Relaxed crystal structures

Be2GeSiP4 (I-4), relaxed in r2SCANh:
{"group": "I-4", "cell": {"a": 5.144, "c": 10.277}, "sites": [["Be", "2a", 0, 0, 0], ["Be", "2c", 0, 0.5, 0.25], ["Ge", "2b", 0, 0, 0.5], ["Si", "2d", 0, 0.5, 0.75], ["P", "8g", 0.2311, 0.2439, 0.1273]]}

Be16Ge8Si8SbP31 (P1), relaxed in r2SCANh:
{"group": "P1", "cell": {"a": 10.329, "b": 10.331, "c": 12.642, "alpha": 114.07, "beta": 114.13, "gamma": 90.01}, "sites": [["Be", "1a", 0, 0, 0], ["Be", "1a", 0.1255, 0.3768, 0.2498], ["Be", "1a", 0, 0.0013, 0.4998], ["Be", "1a", 0.1255, 0.3757, 0.7497], ["Be", "1a", 0.0005, 0.5013, 0], ["Be", "1a", 0.1248, 0.8786, 0.2502], ["Be", "1a", 0.0035, 0.5014, 0.5016], ["Be", "1a", 0.124, 0.8735, 0.748], ["Be", "1a", 0.5002, 0.001, -0.0004], ["Be", "1a", 0.6444, 0.37, 0.2622], ["Be", "1a", 0.5009, 0.0049, 0.5021], ["Be", "1a", 0.6269, 0.3767, 0.7483], ["Be", "1a", 0.5071, 0.5073, -0.0129], ["Be", "1a", 0.6254, 0.877, 0.2499], ["Be", "1a", 0.501, 0.5024, 0.5002], ["Be", "1a", 0.6253, 0.8769, 0.75], ["Ge", "1a", 0.2382, 0.2383, -0.0088], ["Ge", "1a", 0.2511, 0.2522, 0.5002], ["Ge", "1a", 0.2509, 0.7516, 0.0002], ["Ge", "1a", 0.2488, 0.7528, 0.5016], ["Ge", "1a", 0.7511, 0.2514, 0], ["Ge", "1a", 0.7514, 0.2499, 0.5011], ["Ge", "1a", 0.7533, 0.7537, 0.0002], ["Ge", "1a", 0.75, 0.7518, 0.5002], ["Si", "1a", 0.3756, 0.1265, 0.2497], ["Si", "1a", 0.3747, 0.126, 0.7494], ["Si", "1a", 0.3711, 0.6407, 0.2592], ["Si", "1a", 0.3755, 0.6281, 0.749], ["Si", "1a", 0.8778, 0.1248, 0.2498], ["Si", "1a", 0.8728, 0.1255, 0.7488], ["Si", "1a", 0.8762, 0.6267, 0.2498], ["Si", "1a", 0.876, 0.6262, 0.7498], ["Sb", "1a", 0.4572, 0.443, 0.127], ["P", "1a", 0.3152, 0.0546, 0.373], ["P", "1a", 0.1771, 0.1843, 0.1271], ["P", "1a", 0.0593, 0.3218, 0.3726], ["P", "1a", 0.4486, 0.444, 0.6272], ["P", "1a", 0.3125, 0.0479, 0.8687], ["P", "1a", 0.1797, 0.187, 0.6268], ["P", "1a", 0.0549, 0.3196, 0.87], ["P", "1a", 0.4484, 0.9433, 0.1272], ["P", "1a", 0.3135, 0.5567, 0.3756], ["P", "1a", 0.1765, 0.6907, 0.1274], ["P", "1a", 0.0585, 0.8227, 0.3725], ["P", "1a", 0.4477, 0.9434, 0.6273], ["P", "1a", 0.3141, 0.5546, 0.8699], ["P", "1a", 0.1795, 0.6868, 0.6274], ["P", "1a", 0.0589, 0.8215, 0.8725], ["P", "1a", 0.9485, 0.4432, 0.1272], ["P", "1a", 0.8153, 0.0532, 0.3723], ["P", "1a", 0.6831, 0.1842, 0.1277], ["P", "1a", 0.561, 0.3212, 0.3751], ["P", "1a", 0.9485, 0.4426, 0.6273], ["P", "1a", 0.8149, 0.0532, 0.8729], ["P", "1a", 0.6796, 0.1877, 0.6276], ["P", "1a", 0.5606, 0.3195, 0.8685], ["P", "1a", 0.9504, 0.9436, 0.1274], ["P", "1a", 0.8207, 0.5561, 0.3764], ["P", "1a", 0.6824, 0.6896, 0.1262], ["P", "1a", 0.5602, 0.8285, 0.3766], ["P", "1a", 0.9475, 0.9431, 0.6271], ["P", "1a", 0.8155, 0.5542, 0.8727], ["P", "1a", 0.6803, 0.6874, 0.6277], ["P", "1a", 0.5597, 0.8226, 0.873]]}

ZrBe16Ge7Si8P32 (I-4), relaxed in r2SCANh:
{"group": "I-4", "cell": {"a": 10.315, "c": 20.669}, "sites": [["Zr", "2a", 0, 0, 0], ["Be", "2c", 0, 0.5, 0.25], ["Be", "2d", 0, 0.5, 0.75], ["Be", "4e", 0, 0, 0.2501], ["Be", "8g", 0, 0.2495, 0.3751], ["Be", "8g", 0.0003, 0.2525, 0.8732], ["Be", "8g", 0.2479, 0.2479, 0.4996], ["Ge", "2b", 0, 0, 0.5], ["Ge", "4f", 0, 0.5, 0], ["Ge", "8g", 0.2497, 0.7499, 0.25], ["Si", "8g", 0.0002, 0.2502, 0.625], ["Si", "8g", 0.0012, 0.2538, 0.1267], ["P", "8g", 0.1126, 0.6227, 0.3125], ["P", "8g", 0.116, 0.1217, 0.3137], ["P", "8g", 0.1159, 0.6204, 0.8128], ["P", "8g", 0.1166, 0.1215, 0.8135], ["P", "8g", 0.1277, 0.3661, 0.4361], ["P", "8g", 0.1277, 0.3658, 0.9362], ["P", "8g", 0.1275, 0.8666, 0.4367], ["P", "8g", 0.1377, 0.8581, 0.9311]]}

Be16PbGe8Si7P32 (I-4), relaxed in r2SCANh:
{"group": "I-4", "cell": {"a": 10.331, "c": 20.664}, "sites": [["Be", "2a", 0, 0, 0], ["Be", "2b", 0, 0, 0.5], ["Be", "4f", 0, 0.5, 0.5001], ["Be", "8g", 0.0009, 0.246, 0.1227], ["Be", "8g", 0.0011, 0.7499, 0.625], ["Be", "8g", 0.2459, 0.2529, 0.7498], ["Pb", "2c", 0, 0.5, 0.25], ["Ge", "8g", 0.0004, 0.2504, 0.8749], ["Ge", "8g", 0.0021, 0.7539, 0.3769], ["Si", "2d", 0, 0.5, 0.75], ["Si", "4e", 0, 0, 0.2499], ["Si", "8g", 0.2489, 0.2507, 0.4995], ["P", "8g", 0.1123, 0.1295, 0.5601], ["P", "8g", 0.1157, 0.627, 0.0617], ["P", "8g", 0.1162, 0.6284, 0.5613], ["P", "8g", 0.1173, 0.1253, 0.06], ["P", "8g", 0.12, 0.3671, 0.6886], ["P", "8g", 0.1215, 0.8658, 0.1885], ["P", "8g", 0.1226, 0.8667, 0.6887], ["P", "8g", 0.1356, 0.3503, 0.1816]]}

Be16Ge8Si8BiP31 (P1), relaxed in r2SCANh:
{"group": "P1", "cell": {"a": 10.338, "b": 10.342, "c": 12.655, "alpha": 114.08, "beta": 114.12, "gamma": 90.01}, "sites": [["Be", "1a", 0, 0, 0], ["Be", "1a", 0.1256, 0.3769, 0.2498], ["Be", "1a", -0.0002, 0.0013, 0.4998], ["Be", "1a", 0.1253, 0.3756, 0.7496], ["Be", "1a", 0.0005, 0.5014, -0.0001], ["Be", "1a", 0.1248, 0.8791, 0.2502], ["Be", "1a", 0.0041, 0.5014, 0.5019], ["Be", "1a", 0.1235, 0.873, 0.7475], ["Be", "1a", 0.4998, 0.001, -0.0006], ["Be", "1a", 0.65, 0.3679, 0.2664], ["Be", "1a", 0.5009, 0.0059, 0.5026], ["Be", "1a", 0.6272, 0.377, 0.7479], ["Be", "1a", 0.5085, 0.5094, -0.0172], ["Be", "1a", 0.6252, 0.8773, 0.2499], ["Be", "1a", 0.5009, 0.5028, 0.5002], ["Be", "1a", 0.6251, 0.8772, 0.75], ["Ge", "1a", 0.2363, 0.2366, -0.0101], ["Ge", "1a", 0.2511, 0.2524, 0.5003], ["Ge", "1a", 0.2508, 0.7518, 0.0003], ["Ge", "1a", 0.2483, 0.7531, 0.5017], ["Ge", "1a", 0.7513, 0.2516, 0.0001], ["Ge", "1a", 0.7517, 0.2496, 0.5015], ["Ge", "1a", 0.7541, 0.7545, 0.0002], ["Ge", "1a", 0.7497, 0.7523, 0.5003], ["Si", "1a", 0.3754, 0.1266, 0.2495], ["Si", "1a", 0.3742, 0.1259, 0.7492], ["Si", "1a", 0.3702, 0.6434, 0.2608], ["Si", "1a", 0.3753, 0.6287, 0.7486], ["Si", "1a", 0.8785, 0.1244, 0.2498], ["Si", "1a", 0.8724, 0.1256, 0.7487], ["Si", "1a", 0.8763, 0.6268, 0.2496], ["Si", "1a", 0.876, 0.6262, 0.7497], ["Bi", "1a", 0.4625, 0.4436, 0.1275], ["P", "1a", 0.3152, 0.055, 0.373], ["P", "1a", 0.1767, 0.1841, 0.127], ["P", "1a", 0.0594, 0.3218, 0.3726], ["P", "1a", 0.4484, 0.4444, 0.6272], ["P", "1a", 0.3117, 0.047, 0.8679], ["P", "1a", 0.1797, 0.187, 0.6267], ["P", "1a", 0.0542, 0.3192, 0.8696], ["P", "1a", 0.4482, 0.9435, 0.1271], ["P", "1a", 0.3132, 0.5575, 0.376], ["P", "1a", 0.1759, 0.6914, 0.1275], ["P", "1a", 0.0583, 0.8229, 0.3724], ["P", "1a", 0.4473, 0.9436, 0.6272], ["P", "1a", 0.3136, 0.5551, 0.869], ["P", "1a", 0.1793, 0.6869, 0.6272], ["P", "1a", 0.0588, 0.8215, 0.8724], ["P", "1a", 0.9485, 0.4434, 0.1272], ["P", "1a", 0.8154, 0.0533, 0.3722], ["P", "1a", 0.6839, 0.1835, 0.1279], ["P", "1a", 0.5614, 0.3209, 0.376], ["P", "1a", 0.9483, 0.4425, 0.6272], ["P", "1a", 0.8149, 0.0534, 0.873], ["P", "1a", 0.6796, 0.1879, 0.6278], ["P", "1a", 0.5609, 0.3188, 0.8674], ["P", "1a", 0.951, 0.9438, 0.1275], ["P", "1a", 0.822, 0.557, 0.3773], ["P", "1a", 0.6829, 0.6905, 0.1258], ["P", "1a", 0.5602, 0.83, 0.3774], ["P", "1a", 0.9472, 0.9432, 0.6271], ["P", "1a", 0.8156, 0.5545, 0.8727], ["P", "1a", 0.6803, 0.6876, 0.6277], ["P", "1a", 0.5598, 0.8229, 0.873]]}

Be16Ge8Si8P31N (P1), relaxed in r2SCANh:
{"group": "P1", "cell": {"a": 10.225, "b": 10.221, "c": 12.511, "alpha": 114.16, "beta": 114.09, "gamma": 89.98}, "sites": [["Be", "1a", 0, 0, 0], ["Be", "1a", 0.1244, 0.3727, 0.2506], ["Be", "1a", -0.0001, -0.0019, 0.5002], ["Be", "1a", 0.1245, 0.3741, 0.7507], ["Be", "1a", -0.0005, 0.4985, 0.0006], ["Be", "1a", 0.1258, 0.869, 0.2498], ["Be", "1a", -0.0059, 0.4975, 0.4973], ["Be", "1a", 0.1262, 0.8769, 0.753], ["Be", "1a", 0.5001, -0.0014, 0.001], ["Be", "1a", 0.5909, 0.3855, 0.2291], ["Be", "1a", 0.4985, -0.0078, 0.4967], ["Be", "1a", 0.6218, 0.3729, 0.7533], ["Be", "1a", 0.4882, 0.4879, 0.0239], ["Be", "1a", 0.6243, 0.8717, 0.2504], ["Be", "1a", 0.4982, 0.4963, 0.4996], ["Be", "1a", 0.6244, 0.8719, 0.75], ["Ge", "1a", 0.2677, 0.268, 0.0134], ["Ge", "1a", 0.2484, 0.2468, 0.4998], ["Ge", "1a", 0.2485, 0.7473, -0.0001], ["Ge", "1a", 0.2518, 0.7451, 0.4975], ["Ge", "1a", 0.7484, 0.2475, 0], ["Ge", "1a", 0.7474, 0.2501, 0.4983], ["Ge", "1a", 0.7453, 0.7449, 0], ["Ge", "1a", 0.7499, 0.7477, 0.4999], ["Si", "1a", 0.3743, 0.1229, 0.2506], ["Si", "1a", 0.3756, 0.1233, 0.7509], ["Si", "1a", 0.3822, 0.5973, 0.2337], ["Si", "1a", 0.374, 0.6202, 0.7521], ["Si", "1a", 0.8705, 0.1252, 0.2503], ["Si", "1a", 0.8779, 0.1243, 0.7518], ["Si", "1a", 0.8734, 0.6227, 0.2506], ["Si", "1a", 0.8733, 0.6232, 0.7504], ["N", "1a", 0.4333, 0.4422, 0.1296], ["P", "1a", 0.3133, 0.0479, 0.3723], ["P", "1a", 0.1828, 0.1882, 0.1278], ["P", "1a", 0.0567, 0.3192, 0.3728], ["P", "1a", 0.4474, 0.4383, 0.6277], ["P", "1a", 0.3175, 0.0582, 0.879], ["P", "1a", 0.1784, 0.1836, 0.6282], ["P", "1a", 0.0633, 0.323, 0.877], ["P", "1a", 0.4476, 0.9391, 0.1276], ["P", "1a", 0.316, 0.5445, 0.3674], ["P", "1a", 0.1851, 0.6767, 0.1278], ["P", "1a", 0.0582, 0.8179, 0.3731], ["P", "1a", 0.4487, 0.9389, 0.6272], ["P", "1a", 0.3158, 0.5474, 0.8783], ["P", "1a", 0.1784, 0.6835, 0.6273], ["P", "1a", 0.0573, 0.8195, 0.8732], ["P", "1a", 0.9475, 0.4394, 0.1276], ["P", "1a", 0.8127, 0.0497, 0.3733], ["P", "1a", 0.673, 0.189, 0.1275], ["P", "1a", 0.5542, 0.3207, 0.368], ["P", "1a", 0.9474, 0.4403, 0.6274], ["P", "1a", 0.8135, 0.0496, 0.8723], ["P", "1a", 0.678, 0.1827, 0.6272], ["P", "1a", 0.554, 0.3235, 0.8807], ["P", "1a", 0.9453, 0.9392, 0.1274], ["P", "1a", 0.8031, 0.5451, 0.3662], ["P", "1a", 0.6737, 0.6787, 0.1285], ["P", "1a", 0.5544, 0.8075, 0.3659], ["P", "1a", 0.949, 0.9398, 0.6277], ["P", "1a", 0.8128, 0.5486, 0.873], ["P", "1a", 0.6774, 0.6828, 0.6267], ["P", "1a", 0.556, 0.8181, 0.8724]]}

Be16Ge8Si7CP32 (I-4), relaxed in r2SCANh:
{"group": "I-4", "cell": {"a": 10.232, "c": 20.425}, "sites": [["Be", "2a", 0, 0, 0], ["Be", "2b", 0, 0, 0.5], ["Be", "4f", 0, 0.5, 0.5001], ["Be", "8g", 0.001, 0.2498, 0.125], ["Be", "8g", 0.0019, 0.7439, 0.628], ["Be", "8g", 0.244, 0.2552, 0.7504], ["Ge", "8g", 0.0006, 0.7503, 0.3751], ["Ge", "8g", 0.0017, 0.2555, 0.8724], ["Si", "2c", 0, 0.5, 0.25], ["Si", "4e", 0, 0, 0.2499], ["Si", "8g", 0.2488, 0.2508, 0.5005], ["C", "2d", 0, 0.5, 0.75], ["P", "8g", 0.1057, 0.3821, 0.6965], ["P", "8g", 0.1135, 0.1316, 0.5631], ["P", "8g", 0.1147, 0.6277, 0.0615], ["P", "8g", 0.1154, 0.6289, 0.5609], ["P", "8g", 0.119, 0.1265, 0.0629], ["P", "8g", 0.1218, 0.8645, 0.1886], ["P", "8g", 0.1223, 0.8653, 0.6888], ["P", "8g", 0.1243, 0.3631, 0.1889]]}

TiBe16Ge7Si8P32 (I-4), relaxed in r2SCANh:
{"group": "I-4", "cell": {"a": 10.294, "c": 20.602}, "sites": [["Ti", "2a", 0, 0, 0], ["Be", "2c", 0, 0.5, 0.25], ["Be", "2d", 0, 0.5, 0.75], ["Be", "4e", 0, 0, 0.2501], ["Be", "8g", 0.0003, 0.2498, 0.375], ["Be", "8g", 0.0006, 0.749, 0.8742], ["Be", "8g", 0.2489, 0.7505, 0.4995], ["Ge", "2b", 0, 0, 0.5], ["Ge", "4f", 0, 0.5, 0], ["Ge", "8g", 0.2497, 0.75, 0.25], ["Si", "8g", 0.0003, 0.7483, 0.1258], ["Si", "8g", 0.0002, 0.7497, 0.6249], ["P", "8g", 0.1142, 0.3779, 0.3131], ["P", "8g", 0.1155, 0.3785, 0.8133], ["P", "8g", 0.1157, 0.8783, 0.3138], ["P", "8g", 0.116, 0.8781, 0.8135], ["P", "8g", 0.1281, 0.1343, 0.4366], ["P", "8g", 0.1275, 0.6345, 0.4361], ["P", "8g", 0.1279, 0.6345, 0.9363], ["P", "8g", 0.1315, 0.1358, 0.9344]]}
